Relaxed surfaces of Ho3Na2Ir4Si6Sn4 (P4/mbm)

Miller indices refer to the conventional cell with roughly a = 12.8 Å, c = 4.5 Å. A slab's termination, or an adsorbate's site, needn't be the most stable one. Unless it was free, the lattice is the bulk crystal's, which may come from another functional.

A (211) slab (18 Ho, 24 Ir, 12 Na, 36 Si and 24 Sn atoms), relaxed in PBEsol with the first 47 atoms held:
114
Lattice="13.4255 0 0 -3.2968 15.3547 0 0 0 26.8015" pbc="T T F"
Sn 9.544 4.637 11.278
Si 10.814 9.817 11.295
Si 0.258 2.402 11.669
Ho 7.235 2.538 11.693
Ir 2.342 3.685 11.722
Ho 8.48 7.586 11.792
Ir 1.193 11.487 11.862
Ho 9.726 12.634 11.89
Si 3.277 12.77 11.915
Si 6.147 5.355 12.289
Sn 7.416 10.535 12.306
Ho -0.302 5.332 12.426
Sn 5.402 0.125 12.547
Si 7.647 14.725 12.541
Si 4.57 3.638 12.772
Ir 11.414 7.997 12.844
Ir 13.083 0.324 12.85
Na 2.997 6.775 12.922
Sn -0.121 13.475 12.935
Sn 5.67 8.214 13.135
Na 10.534 2.511 13.219
Si 1.759 9.738 13.346
Si 4.853 11.73 13.364
Ir 8.23 4.967 13.513
Ho 2.592 1.173 13.596
Ir 7.082 12.734 13.679
Si 10.459 5.97 13.828
Si 0.128 7.962 13.846
Na 4.779 15.189 13.973
Sn 9.642 9.486 14.058
Ir 5.526 2.022 14.342
Sn 2.007 4.225 14.257
Ir 3.898 9.703 14.348
Na -1.11 10.925 14.27
Si -2.683 14.062 14.42
Sn -0.218 2.221 14.645
Si 7.665 2.975 14.651
Ho 2.189 12.369 14.766
Sn 7.896 7.165 14.886
Si 9.165 12.345 14.903
Si 12.035 4.93 15.277
Ho 5.586 5.067 15.302
Ir 0.693 6.213 15.33
Ho 6.832 10.115 15.4
Ir -0.455 14.016 15.47
Ho 8.078 15.162 15.499
Si 1.629 15.299 15.523
Sn 11.978 2.82 7.718
Si -1.328 15.05 8.183
Ir 3.836 1.03 8.294
Ho 8.601 0.382 8.379
Ho 10.063 5.077 8.363
Sn 9.294 8.084 8.43
Ho -2.008 10.45 8.493
Si 7.707 3.084 8.917
Ho 1.374 2.611 9.026
Si 6.071 1.272 9.13
Sn 1.166 10.982 9.122
Si 9.277 12.201 9.124
Sn 3.637 12.523 9.14
Sn 7.263 5.874 9.23
Ir -0.497 5.15 9.309
Ir -2.02 13.095 9.269
Na 4.559 4.49 9.354
Na 12.107 0.131 9.621
Ir 9.853 2.4 9.758
Ho 0.93 14.122 9.908
Ir 8.744 10.137 10.024
Si 3.283 7.09 10.142
Si 6.525 9.195 10.089
Si 1.67 5.367 10.165
Sn 11.374 7.049 10.319
Si 11.997 3.329 10.353
Na 6.358 12.749 10.487
Ir 3.817 14.855 10.579
Sn 3.878 1.857 10.729
Ir 5.535 7.143 10.723
Na 0.569 8.469 10.781
Si -1.021 11.592 10.902
Sn -1.858 15.149 10.996
Si 9.286 0.488 11.127
Ho 3.78 9.878 11.176
Si 4.508 7.961 15.833
Ho 11.535 7.806 15.949
Si 9.342 2.004 16.022
Si 2.968 6.097 16.055
Sn 3.831 2.477 16.246
Sn 5.967 12.967 16.166
Ir 11.497 2.872 16.541
Na 1.442 9.096 16.519
Ir 9.823 10.493 16.464
Na 9.212 5.021 16.819
Sn 4.198 10.684 16.949
Ir 8.702 -0.001 17.036
Ir 6.536 7.697 17.012
Si -1.332 10.438 17.043
Si 0.105 12.283 16.96
Si 3.233 14.388 17.028
Sn -2.579 14.624 17.15
Ho 1.08 3.408 17.155
Si 8.695 8.648 17.243
Ir 2.288 12.366 17.615
Sn 8.587 12.555 17.615
Na 6.627 2.121 17.665
Ir 3.723 4.63 17.848
Sn -1.149 5.412 17.888
Ho 0.375 15.002 18.031
Si 10.343 1.181 18.116
Si 12.64 1.402 18.084
Si 5.254 6.234 18.117
Sn 1.621 6.414 18.38
Ir 1.426 1.281 18.838
Si 3.246 2.646 19.022
Na -2.219 12.059 19.249
